Relaxed surfaces of Ba6PbO8 (Fm-3m)

Miller indices refer to the conventional cell with roughly a = 10.9 Å. A slab's termination, or an adsorbate's site, needn't be the most stable one. Unless it was free, the lattice is the bulk crystal's, which may come from another functional.

A (100) slab (12 Ba, 16 O and 2 Pb atoms), relaxed in r2SCAN with the first 15 atoms held:
30
Lattice="7.6789 0 0 0 7.6789 0 0 0 24.394" pbc="T T F"
O 0 0 10.166
O 3.839 0 10.615
Ba 1.92 1.92 10.615
Ba 5.759 1.92 10.615
O 0 3.839 10.615
Ba 1.92 5.759 10.615
Ba 5.759 5.759 10.615
O 3.839 3.839 11.064
Ba 3.839 0 13.33
O 2.237 2.237 13.33
O 5.442 2.237 13.33
Ba 0 3.839 13.33
Pb 3.839 3.839 13.33
O 2.237 5.442 13.33
O 5.442 5.442 13.33
Ba 3.839 0 7.721
Ba 0 3.839 7.721
O 1.554 1.554 7.935
O 6.125 1.554 7.935
O 1.554 6.125 7.935
O 6.125 6.125 7.935
Pb 0 0 8.054
O 3.839 3.839 15.593
O 3.839 0 15.917
Ba 1.882 1.882 15.949
Ba 5.797 1.882 15.949
O 0 3.839 15.917
Ba 1.882 5.797 15.949
Ba 5.797 5.797 15.949
O 0 0 16.036

A (111) slab (24 Ba, 32 O and 4 Pb atoms), relaxed in r2SCAN:
60
Lattice="7.6789 0 0 0 13.3003 0 0 0 28.3396" pbc="T T F"
Ba 1.809 1.234 8.165
Ba 7.661 11.085 8.174
Ba 2.441 7.555 8.264
O 0.5 8.981 9.204
O 1.672 12.356 9.403
O 3.516 2.039 9.519
O 0.086 1.809 9.764
O 6.235 12.139 9.816
O 2.06 5.881 9.886
O 3.778 8.586 9.928
O 5.302 5.764 9.999
Ba 5.658 3.269 10.533
Ba 3.936 13.203 10.881
Ba 7.493 6.678 10.953
Pb 7.654 0 11.073
Ba 1.955 3.479 11.056
Ba 5.709 9.8 11.11
Pb 3.803 6.644 11.231
Ba 1.909 9.949 11.209
O 1.614 0.805 12.269
O 6.021 0.913 12.25
O 3.705 4.787 12.441
O 2.246 7.631 12.444
O 0.033 11.471 12.36
O 7.552 4.462 12.46
O 5.407 7.614 12.542
O 3.949 11.025 12.612
Ba 7.636 2.264 13.96
Ba 5.616 5.4 14.097
Ba 5.831 12.14 14.149
Ba 1.777 5.684 14.242
Ba 1.991 12.244 14.191
Ba 3.796 8.819 14.38
O 0.11 0.058 15.727
O 1.567 3.47 15.798
O 6.085 3.453 15.896
O 7.544 6.297 15.899
O 3.712 6.621 15.88
O 3.873 12.913 15.979
O 2.182 10.171 16.09
O 5.454 10.279 16.071
Ba 5.748 1.135 17.131
Pb 7.643 4.439 17.109
Ba 1.869 1.284 17.229
Ba 5.795 7.605 17.284
Pb 3.815 11.084 17.267
Ba 3.654 4.406 17.387
Ba 0.097 11.181 17.459
Ba 1.818 7.815 17.806
O 1.462 5.319 18.341
O 7.617 2.497 18.412
O 5.899 5.202 18.454
O 2.395 12.245 18.524
O 3.926 9.275 18.575
O 7.356 9.044 18.82
O 5.512 12.028 18.937
O 4.34 2.103 19.136
Ba 6.281 3.529 20.075
Ba 5.648 9.85 20.175
Ba 3.821 13.299 20.166

A (210) slab (30 Ba, 40 O and 5 Pb atoms), relaxed in r2SCAN with the first 29 atoms held:
75
Lattice="10.8596 0 0 -5.4298 12.1415 0 0 0 27.3301" pbc="T T F"
Ba 2.715 3.642 11.743
Ba 8.145 3.642 11.743
O -2.266 9.713 11.743
Pb 0 9.713 11.743
O 2.266 9.713 11.743
O 0 3.442 12.145
O 0 11.74 12.757
Ba 2.715 0 12.958
Ba 8.145 0 12.958
O -2.715 6.071 12.958
Ba 0 6.071 12.958
O 2.715 6.071 12.958
Ba 5.43 6.071 12.958
O 0 0.402 13.158
O 0 8.7 13.77
Pb 0 2.428 14.172
O 2.266 2.428 14.172
O 8.594 2.428 14.172
Ba -2.715 8.499 14.172
Ba 2.715 8.499 14.172
O 5.43 8.298 14.573
O 0 4.455 15.185
Ba 2.715 4.857 15.386
Ba 8.145 4.857 15.386
O -2.715 10.927 15.386
Ba 0 10.927 15.386
O 2.715 10.927 15.386
Ba 5.43 10.927 15.386
O 5.43 5.258 15.587
Ba 5.43 8.528 8.029
Ba 2.459 2.885 8.078
Ba 8.4 2.885 8.078
Ba 0 8.694 8.194
O 5.43 2.958 8.329
O -2.674 8.706 8.295
O 2.674 8.706 8.295
O 0 2.655 8.39
O 5.43 10.642 9.216
O 3.23 4.811 9.428
O 7.63 4.811 9.428
Pb 5.43 4.696 9.532
Ba -2.891 10.864 9.472
Ba 2.891 10.864 9.472
O 0 10.716 9.676
O 5.43 6.8 10.048
O 2.723 1.399 10.243
O 8.136 1.399 10.243
Ba 5.43 1.174 10.329
Ba -2.672 7.214 10.344
Ba 2.672 7.214 10.344
Ba 0 1.23 10.438
O 0 7.736 10.629
O 5.43 3.792 11.505
O 0 1.366 16.209
Pb 5.43 7.318 16.643
Ba 2.682 1.339 16.671
Ba 8.178 1.339 16.671
O -3.113 7.352 16.69
O 3.113 7.352 16.69
O 5.43 1.121 16.883
O 5.43 9.391 17.492
Ba 5.43 3.807 17.842
O 2.71 3.863 17.762
O 8.15 3.863 17.762
Ba -2.82 9.727 17.834
Ba 2.82 9.727 17.834
O 0 10.002 17.785
Ba 0 3.541 17.861
O 5.43 6.223 18.519
Pb 0 11.951 18.615
O 0 5.721 18.906
Ba -2.471 6.099 18.882
Ba 2.471 6.099 18.882
O -2.008 12.071 18.932
O 2.008 12.071 18.932

A (311) slab (48 Ba, 64 O and 8 Pb atoms), relaxed in r2SCAN with the first 46 atoms held:
120
Lattice="13.3003 0 0 4.4334 14.704 0 0 0 28.8972" pbc="T T F"
O 7.017 4.231 12.128
O 7.942 7.299 12.128
O 9.234 11.583 12.128
O 10.159 14.651 12.128
Ba 1.108 1.671 12.811
Ba 7.759 1.671 12.811
Ba 2.217 5.347 12.811
Pb 8.867 5.347 12.811
Ba 3.325 9.023 12.811
Ba 9.975 9.023 12.811
Ba 4.433 12.699 12.811
Pb 11.084 12.699 12.811
O 9.792 3.395 13.495
O 10.717 6.462 13.495
O 12.009 10.747 13.495
O 12.933 13.814 13.495
O 4.433 6.684 13.63
O 6.65 14.036 13.63
O 3.142 3.063 14.036
O 5.358 10.415 14.036
Ba 4.433 0.668 14.449
Ba 5.542 4.344 14.449
Ba 12.192 4.344 14.449
Ba 6.65 8.02 14.449
Ba 7.759 11.696 14.449
Ba 14.409 11.696 14.449
O 7.942 5.626 14.861
O 10.159 12.978 14.861
O 6.65 2.005 15.267
O 8.867 9.357 15.267
O 13.667 2.226 15.403
O 14.592 5.294 15.403
O 15.884 9.578 15.403
O 16.809 12.646 15.403
Pb 2.217 3.342 16.086
Ba 8.867 3.342 16.086
Ba 3.325 7.018 16.086
Ba 9.975 7.018 16.086
Pb 4.433 10.694 16.086
Ba 11.084 10.694 16.086
Ba 5.542 14.37 16.086
Ba 12.192 14.37 16.086
O 3.142 1.39 16.769
O 4.067 4.457 16.769
O 5.358 8.742 16.769
O 6.283 11.809 16.769
Ba 12.686 8.278 7.902
Ba 5.857 8.305 8.049
Ba 3.619 0.881 8.053
O 5.603 1.942 8.725
O 7.853 9.333 8.715
O 9.005 13.509 8.849
O 6.762 6.245 8.875
O 13.736 6.353 8.943
O 14.695 9.251 8.912
O 12.655 1.985 9.076
O 16.011 13.554 9.132
Ba 7.309 3.566 9.475
Ba 1.167 3.723 9.466
Ba 9.503 11.059 9.486
Ba 3.413 11.197 9.46
Ba 11.245 14.56 9.537
Ba 8.937 7.225 9.634
Pb 13.208 0.086 9.806
Pb 15.466 7.432 9.838
O 11.323 8.697 9.883
O 1.952 1.108 10.092
O 4.094 8.444 10.067
O 3.035 5.551 10.309
O 5.3 12.913 10.341
O 8.696 1.49 10.447
O 9.868 5.089 10.819
O 12.007 12.36 10.796
Ba 10.93 2.707 10.935
Ba 5.527 6.238 11.118
Ba 7.75 13.706 11.145
Ba 14.406 13.854 11.111
Ba 12.192 6.356 11.25
Ba 13.237 10.156 11.162
O 12.331 0.37 11.798
O 13.385 4.095 11.846
O 14.551 7.724 11.769
O 15.568 11.345 11.847
O 9.877 1.111 17.102
O 11.063 4.798 17.052
O 12.098 8.466 17.128
O 13.249 12.043 17.05
Ba 13.311 6.019 17.647
Ba 14.532 9.766 17.739
Ba 5.544 2.246 17.771
Ba 7.716 9.7 17.757
Ba 15.595 13.495 17.779
Ba 12.344 2.279 17.971
O 1.232 3.679 18.079
O 3.483 10.927 18.099
O 0.225 0.021 18.449
O 7.162 0.302 18.565
O 9.397 7.658 18.579
O 7.842 3.328 18.8
O 10.128 10.643 18.839
O 15.333 7.503 19.023
Pb 8.995 1.355 19.095
Pb 11.165 8.726 19.057
Ba 3.205 4.931 19.262
Ba 2.571 1.004 19.394
Ba 9.961 5.092 19.423
Ba 4.816 8.434 19.436
Ba 5.31 12.347 19.374
Ba 12.207 12.548 19.446
O 10.497 2.643 19.823
O 14.105 14.131 19.77
O 12.009 6.863 19.948
O 4.437 2.912 20.034
O 12.818 9.806 19.987
O 6.629 10.221 20.038
O 5.258 6.113 20.185
O 7.495 13.381 20.169
Ba 6.366 4.11 20.829
Ba 8.541 11.436 20.869
Ba 13.947 7.882 20.997
